Relaxed structures from a DFT study of these cases:
- (cyclopentadienyl)tris(dimethylamido)hafnium adsorbed on a full inhibitor layer of isopropanol (bound by iPrOH + OH* → C3H7O* + H2O; 5.0 per nm²) on amorphous HfO2 with 6.7 OH per nm²
- the reaction [C3H7O]* + HfCp(NMe2)3 → NMe2* + [C3H7O]Hf(C5H5)(NMe2)2 (HfCp(NMe2)3 = (cyclopentadienyl)tris(dimethylamido)hafnium) at a full inhibitor layer of isopropanol (bound by iPrOH + OH* → C3H7O* + H2O; 5.0 per nm²) on amorphous HfO2 with 6.7 OH per nm²
- the reaction O-H* + HfCp(NMe2)3 → O-Hf(C5H5)(NMe2)2* + HNMe2 (HfCp(NMe2)3 = (cyclopentadienyl)tris(dimethylamido)hafnium) at a full inhibitor layer of isopropanol (bound by iPrOH + OH* → C3H7O* + H2O; 5.0 per nm²) on amorphous HfO2 with 6.7 OH per nm²
- (cyclopentadienyl)tris(dimethylamido)hafnium adsorbed on a full inhibitor layer of isopropanol (bound by iPrOH + OH* → C3H7O* + H2O; 5.0 per nm²), less one molecule per cell, on amorphous HfO2 with 6.7 OH per nm²
- the reaction [C3H7O]* + HfCp(NMe2)3 → NMe2* + [C3H7O]Hf(C5H5)(NMe2)2 (HfCp(NMe2)3 = (cyclopentadienyl)tris(dimethylamido)hafnium) at a full inhibitor layer of isopropanol (bound by iPrOH + OH* → C3H7O* + H2O; 5.0 per nm²), less one molecule per cell, on amorphous HfO2 with 6.7 OH per nm²
- the reaction O-H* + HfCp(NMe2)3 → O-Hf(C5H5)(NMe2)2* + HNMe2 (HfCp(NMe2)3 = (cyclopentadienyl)tris(dimethylamido)hafnium) at a full inhibitor layer of isopropanol (bound by iPrOH + OH* → C3H7O* + H2O; 5.0 per nm²), less one molecule per cell, on amorphous HfO2 with 6.7 OH per nm²

They can include metastable forms and reference structures, such as a clean host or a free molecule. Learned potentials proposed many of the starting structures, and made any amorphous part.

A slab (C26H67Hf29N3O63), relaxed in r2SCAN+rVV10 with the first 49 atoms held:
188
Lattice="11.0452 0 0 -0.3012 10.8186 0 0 0 35" pbc="T T F"
H 3.936 6.808 6
O 4.147 7.473 6.655
H 0.503 1.544 7.021
H 2.618 3.776 7.005
O 1.034 0.885 7.479
O 1.971 3.436 7.627
H 6.892 8.544 7.691
O 1.544 9.102 7.869
O 9.528 8.735 8.066
Hf 3.057 7.979 8.209
H 4.377 10.627 8.22
O 2.018 6.307 8.3
O 4.565 9.685 8.311
O 6.901 8.257 8.61
Hf -0.088 9.996 8.559
O 10.165 4.413 8.75
Hf 2.333 1.742 8.914
O 4.261 1.958 8.916
Hf 1.026 4.792 8.981
H 6.879 6.044 8.958
O 9.872 0.572 9.287
O 6.962 5.309 9.578
O 7.571 2.533 9.751
Hf 8.725 8.243 9.782
O 1.72 0.124 9.932
Hf 5.617 9.168 10.042
O 1.548 3.061 10.13
Hf 8.717 4.309 10.109
O 3.958 7.954 10.117
Hf 5.618 2.347 10.356
O 9.403 6.454 10.389
O 10.53 9.066 10.431
O 5.564 0.263 10.567
Hf 8.797 1.012 10.78
O 7.66 9.826 10.836
O 0.983 5.385 10.872
O 5.046 4.194 10.951
O 6.887 7.56 10.973
O 9.74 2.813 11.216
Hf 6.206 5.764 11.69
O 1.466 8.172 11.661
Hf 0.733 10.249 11.7
Hf -0.152 6.857 11.828
Hf 0.517 3.438 11.92
O 7.726 4.499 11.956
O 4.279 2.079 12.061
O 6.846 1.814 12.203
Hf 3.387 7.977 12.179
O 5.192 9.052 12.168
O 9.958 0.167 12.265
O 0.982 1.482 12.344
O 4.169 6.108 12.338
O 2.794 10.18 12.543
Hf 5.145 0.297 12.637
O 10.286 5.029 12.583
Hf 4.029 4 12.776
O 9.402 8.092 12.784
Hf 7.373 8.681 12.751
O 2.088 3.881 13.168
O 6.728 6.874 13.478
O 6.692 10.455 13.477
Hf 7.462 3.123 13.609
O 5.763 4.242 13.649
O 0.454 9.905 13.728
O 0.397 6.864 13.885
Hf 10.788 1.066 13.991
O -0.069 3.155 14.24
O 3.033 8.114 14.231
O 8.859 1.736 14.27
O 4.421 0.139 14.529
Hf 10.236 5.148 14.561
Hf 10.156 8.596 14.729
O 8.282 4.702 14.835
O 7.931 8.751 14.835
Hf 2.246 10.091 14.775
H 5.731 4.913 15.017
Hf 7.909 0.126 15.125
O 1.563 1.213 15.08
O 6.549 1.837 15.064
O 3.206 5.155 15.069
Hf 1.858 3.337 15.181
O 3.873 2.829 15.312
Hf 1.948 6.791 15.334
Hf 7.455 6.649 15.405
O 9.627 10.516 15.387
O 9.489 6.829 15.587
O 0.761 5.075 15.79
O 0.985 8.588 15.839
O 5.84 5.361 15.924
Hf 4.919 1.339 16.088
O 3.149 10.654 16.73
O 6.231 10.667 16.687
Hf 4.156 4.659 16.902
H 6.095 9.746 16.957
O 3.04 6.563 17.096
H 7.776 3.41 17.206
H 10.623 3.625 17.224
O 7.078 7.481 17.173
O 2.345 3.503 17.276
H 0.945 0.324 17.426
O 5.226 2.812 17.583
H 9.478 8.698 17.649
H 7.832 1.703 17.713
H 3.117 7.093 17.889
H 0.133 2.107 17.967
C 7.629 2.726 18.044
H 9.37 6.215 18.021
H 0.925 9.515 18.033
C 0.064 3.189 18.096
C 2.671 10.782 18.077
H 8.138 9.741 18.18
C 1.173 10.567 18.184
H 3.2 0.991 18.4
C 1.435 3.789 18.354
H 1.331 4.88 18.422
C 7.761 7.609 18.4
C 8.686 8.82 18.393
C 6.232 2.85 18.623
H 7.887 5.466 18.651
C 8.541 6.338 18.724
H 8.352 2.96 18.826
O 4.528 5.205 18.766
H 3.084 8.797 18.781
H 4.497 9.867 18.826
H 10.464 3.386 18.953
C 3.419 9.817 18.982
H 6.135 3.829 19.092
H 1.134 0.054 19.177
H 6.081 0.786 19.239
H 7.006 7.763 19.187
H 4.838 7.164 19.259
H 9.167 8.93 19.367
C 5.953 1.785 19.665
H 1.96 2.151 19.661
C 2.006 3.242 19.651
C 4.54 6.216 19.739
H 8.953 6.377 19.737
H 2.371 6.565 19.671
H 3.043 3.556 19.776
H 10.125 0.827 19.953
H 3.211 10.034 20.034
H 4.937 1.878 20.056
H 6.559 5.758 20.385
C 3.172 6.407 20.396
H 6.657 1.88 20.496
H 1.424 3.602 20.502
H 10.653 9.466 20.659
C 5.567 5.882 20.815
C 9.609 1.062 20.872
H 1.231 8.84 20.928
H 2.913 5.525 20.985
H 3.197 7.269 21.067
H 10.06 3.227 21.157
H 5.286 4.947 21.31
C 0.265 9.041 21.413
H 8.382 9.935 21.447
C 9.562 2.331 21.496
H 5.611 6.673 21.568
C 8.843 0.164 21.656
H -0.145 8.065 21.721
H 3.093 2.662 22.123
N 0.413 9.936 22.537
H 2.879 0.973 22.609
C 8.78 2.214 22.668
H 1.354 4.307 22.688
C 8.332 0.873 22.763
C 2.705 2.005 22.915
H 2.353 9.244 23.03
Hf 10.846 0.852 23.112
N 1.295 2.237 23.156
H 8.563 3.003 23.374
C 1.05 3.622 23.496
C 1.362 9.378 23.49
H 7.723 0.465 23.556
H -0.009 3.798 23.703
H 3.302 2.202 23.819
H 1.035 8.391 23.852
H 1.611 3.922 24.395
H 1.479 10.03 24.359
H 9.052 9.698 24.745
N 10.58 0.549 25.117
C 9.398 10.316 25.579
H 0.751 2.08 25.866
H 8.508 10.711 26.096
C 0.065 1.311 26.224
H 9.912 9.647 26.286
H 10.314 1.805 26.805
H 0.616 0.666 26.927

A slab (C15H44Hf28O63), relaxed in r2SCAN+rVV10 with the first 49 atoms held:
150
Lattice="11.0452 0 0 -0.3012 10.8186 0 0 0 30" pbc="T T F"
H 3.936 6.808 6
O 4.147 7.473 6.655
H 0.503 1.544 7.021
H 2.618 3.776 7.005
O 1.034 0.885 7.479
O 1.971 3.436 7.627
H 6.892 8.544 7.691
O 1.544 9.102 7.87
O 9.528 8.735 8.066
Hf 3.057 7.979 8.209
H 4.377 10.627 8.22
O 2.018 6.307 8.3
O 4.565 9.685 8.312
O 6.901 8.257 8.61
Hf -0.088 9.996 8.559
O 10.165 4.413 8.75
Hf 2.333 1.742 8.914
O 4.261 1.958 8.916
Hf 1.026 4.792 8.981
H 6.879 6.044 8.958
O 9.872 0.572 9.287
O 6.962 5.309 9.578
O 7.571 2.533 9.751
Hf 8.725 8.243 9.782
O 1.72 0.124 9.932
Hf 5.617 9.168 10.042
O 1.548 3.061 10.13
Hf 8.717 4.309 10.109
O 3.958 7.954 10.117
Hf 5.618 2.347 10.356
O 9.403 6.454 10.389
O 10.53 9.066 10.431
O 5.564 0.263 10.567
Hf 8.797 1.012 10.78
O 7.66 9.826 10.836
O 0.983 5.385 10.872
O 5.046 4.194 10.951
O 6.887 7.56 10.973
O 9.74 2.813 11.216
Hf 6.206 5.764 11.69
O 1.466 8.172 11.661
Hf 0.733 10.249 11.7
Hf -0.152 6.857 11.828
Hf 0.517 3.438 11.92
O 7.726 4.499 11.956
O 4.279 2.079 12.061
O 6.846 1.814 12.203
Hf 3.387 7.977 12.179
O 5.192 9.052 12.168
O 9.97 0.18 12.263
O 1 1.493 12.355
O 4.173 6.118 12.353
Hf 5.155 0.299 12.634
O 10.275 5.032 12.579
O 2.785 10.185 12.553
Hf 4.043 3.961 12.826
O 9.404 8.109 12.798
Hf 7.37 8.67 12.758
O 2.074 3.999 13.162
O 6.757 6.873 13.474
O 6.706 10.456 13.475
Hf 7.464 3.154 13.587
O 5.796 4.315 13.644
O 0.449 9.915 13.729
O 0.405 6.857 13.879
Hf 10.785 1.069 13.991
O -0.054 3.153 14.211
O 3.024 8.117 14.24
O 8.857 1.756 14.282
O 4.444 0.093 14.528
Hf 10.247 5.142 14.558
Hf 10.152 8.616 14.734
O 8.293 4.713 14.846
Hf 2.25 10.093 14.768
O 3.858 2.795 14.911
O 7.906 8.745 14.883
O 6.522 1.871 14.999
H 5.683 5.038 15.032
Hf 7.887 0.159 15.124
O 1.554 1.214 15.095
Hf 1.873 3.333 15.132
O 3.224 5.205 15.16
Hf 1.916 6.803 15.322
Hf 7.501 6.658 15.426
O 9.605 10.525 15.387
O 9.53 6.834 15.572
O 0.764 5.043 15.797
O 0.972 8.606 15.827
O 5.805 5.485 15.936
Hf 4.857 1.449 15.976
O 6.489 0.002 16.68
O 3.165 10.724 16.725
H 7.795 3.551 16.874
Hf 4.139 4.856 16.987
H 5.992 9.946 17.036
H 10.78 3.163 17.108
O 2.501 3.46 17.209
O 2.892 6.638 17.165
O 7.364 7.266 17.319
O 5.236 2.976 17.431
H 7.902 1.893 17.52
H 0.591 1.731 17.719
H 0.708 10.6 17.707
C 7.689 2.936 17.768
H 9.343 7.473 17.828
H 8.389 9.738 17.821
C 0.298 2.756 17.951
H 2.811 7.095 18.002
C 2.84 10.628 18.114
H 1.36 9.045 18.161
C 1.528 3.585 18.275
H 1.244 4.644 18.329
C 8.345 7.619 18.272
H 3.961 8.799 18.26
C 6.317 3.094 18.394
C 1.432 10.115 18.362
H 3.219 0.824 18.53
H 8.437 3.256 18.497
C 8.218 9.08 18.675
H 10.671 2.732 18.809
H 6.251 4.107 18.792
O 4.467 5.384 18.843
C 3.869 9.742 18.806
H 4.852 10.21 18.831
H 7.22 9.277 19.077
H 6.246 1.088 19.168
H 8.263 5.663 19.176
H 8.955 9.335 19.44
H 1.15 10.301 19.402
C 6.095 2.109 19.525
C 8.236 6.709 19.486
H 2.224 2.06 19.641
C 2.129 3.146 19.599
H 3.11 3.595 19.748
H 5.085 7.063 19.811
H 2.589 7.21 19.802
H 3.578 9.529 19.837
H 5.087 2.2 19.931
C 4.508 6.149 20.02
H 7.296 6.891 20.009
H 9.06 6.89 20.181
H 6.81 2.291 20.332
H 1.475 3.454 20.418
C 3.114 6.553 20.499
H 2.498 5.668 20.662
H 6.21 5.05 20.789
C 5.218 5.359 21.115
H 4.643 4.463 21.362
H 3.188 7.098 21.443
H 5.326 5.959 22.021

A slab (C15H44Hf28O63), relaxed in r2SCAN+rVV10 with the first 49 atoms held:
150
Lattice="11.0452 0 0 -0.3012 10.8186 0 0 0 30" pbc="T T F"
H 3.936 6.808 6
O 4.147 7.473 6.655
H 0.503 1.544 7.021
H 2.618 3.776 7.005
O 1.034 0.885 7.479
O 1.971 3.436 7.627
H 6.892 8.544 7.691
O 1.544 9.102 7.87
O 9.528 8.735 8.066
Hf 3.057 7.979 8.209
H 4.377 10.627 8.22
O 2.018 6.307 8.3
O 4.565 9.685 8.312
O 6.901 8.257 8.61
Hf -0.088 9.996 8.559
O 10.165 4.413 8.75
Hf 2.333 1.742 8.914
O 4.261 1.958 8.916
Hf 1.026 4.792 8.981
H 6.879 6.044 8.958
O 9.872 0.572 9.287
O 6.962 5.309 9.578
O 7.571 2.533 9.751
Hf 8.725 8.243 9.782
O 1.72 0.124 9.932
Hf 5.617 9.168 10.042
O 1.548 3.061 10.13
Hf 8.717 4.309 10.109
O 3.958 7.954 10.117
Hf 5.618 2.347 10.356
O 9.403 6.454 10.389
O 10.53 9.066 10.431
O 5.564 0.263 10.567
Hf 8.797 1.012 10.78
O 7.66 9.826 10.836
O 0.983 5.385 10.872
O 5.046 4.194 10.951
O 6.887 7.56 10.973
O 9.74 2.813 11.216
Hf 6.206 5.764 11.69
O 1.466 8.172 11.661
Hf 0.733 10.249 11.7
Hf -0.152 6.857 11.828
Hf 0.517 3.438 11.92
O 7.726 4.499 11.956
O 4.279 2.079 12.061
O 6.846 1.814 12.203
Hf 3.387 7.977 12.179
O 5.192 9.052 12.168
O 9.965 0.176 12.264
O 0.994 1.488 12.347
O 4.172 6.113 12.349
O 2.788 10.18 12.547
Hf 5.151 0.298 12.633
O 10.28 5.033 12.583
Hf 4.042 3.973 12.817
O 9.406 8.102 12.789
Hf 7.374 8.68 12.751
O 2.08 3.962 13.163
O 6.742 6.883 13.481
O 6.701 10.459 13.471
Hf 7.472 3.143 13.591
O 5.796 4.296 13.637
O 0.451 9.912 13.729
O 0.398 6.861 13.888
Hf 10.787 1.069 13.989
O -0.059 3.155 14.213
O 3.024 8.118 14.238
O 8.861 1.748 14.27
O 4.434 0.109 14.523
Hf 10.24 5.148 14.564
Hf 10.151 8.612 14.731
O 8.289 4.712 14.845
O 7.928 8.759 14.849
Hf 2.248 10.09 14.77
O 6.537 1.861 15.019
O 3.876 2.823 15.023
H 5.728 4.958 15.014
Hf 7.901 0.145 15.121
O 1.558 1.217 15.092
Hf 1.866 3.331 15.143
O 3.222 5.207 15.121
Hf 1.922 6.8 15.329
Hf 7.475 6.669 15.414
O 9.619 10.528 15.385
O 9.507 6.838 15.589
O 0.761 5.048 15.798
O 0.979 8.606 15.833
O 5.832 5.412 15.921
Hf 4.88 1.417 16.004
O 3.163 10.714 16.724
O 6.207 10.753 16.676
Hf 4.15 4.785 16.937
H 7.776 3.493 16.976
H 6.023 9.847 16.961
H 10.723 3.3 17.173
O 2.462 3.461 17.217
O 2.925 6.588 17.156
O 7.138 7.451 17.209
O 5.223 2.906 17.489
H 7.876 1.817 17.57
H 0.476 1.817 17.747
H 9.549 8.693 17.668
H 0.717 10.711 17.706
C 7.663 2.852 17.85
C 0.241 2.854 17.995
H 2.845 7.029 18.003
H 9.421 6.215 18.061
H 8.184 9.74 18.111
C 2.844 10.61 18.115
H 3.851 8.726 18.189
H 1.278 9.117 18.155
C 1.517 3.621 18.298
H 1.28 4.69 18.372
C 7.824 7.623 18.427
C 8.739 8.841 18.387
C 1.408 10.18 18.361
H 3.288 0.791 18.548
C 6.286 2.99 18.47
H 8.407 3.146 18.592
H 7.953 5.495 18.747
O 4.53 5.316 18.792
C 8.611 6.365 18.78
C 3.819 9.647 18.775
H 4.831 10.048 18.81
H 10.637 2.854 18.871
H 6.206 3.985 18.906
H 6.179 0.957 19.177
H 7.07 7.79 19.213
H 4.913 7.209 19.447
H 9.198 9.013 19.364
H 1.135 10.378 19.4
H 2.189 2.048 19.615
C 6.053 1.969 19.567
C 2.129 3.138 19.602
H 3.127 3.552 19.739
C 4.563 6.246 19.844
H 9.045 6.435 19.781
H 2.43 6.804 19.78
H 3.513 9.412 19.797
H 5.051 2.068 19.987
H 6.78 2.112 20.369
H 1.502 3.449 20.44
H 6.55 5.668 20.483
C 3.189 6.447 20.481
H 2.828 5.508 20.903
C 5.552 5.777 20.905
H 5.235 4.808 21.302
H 3.257 7.181 21.287
H 5.604 6.49 21.73
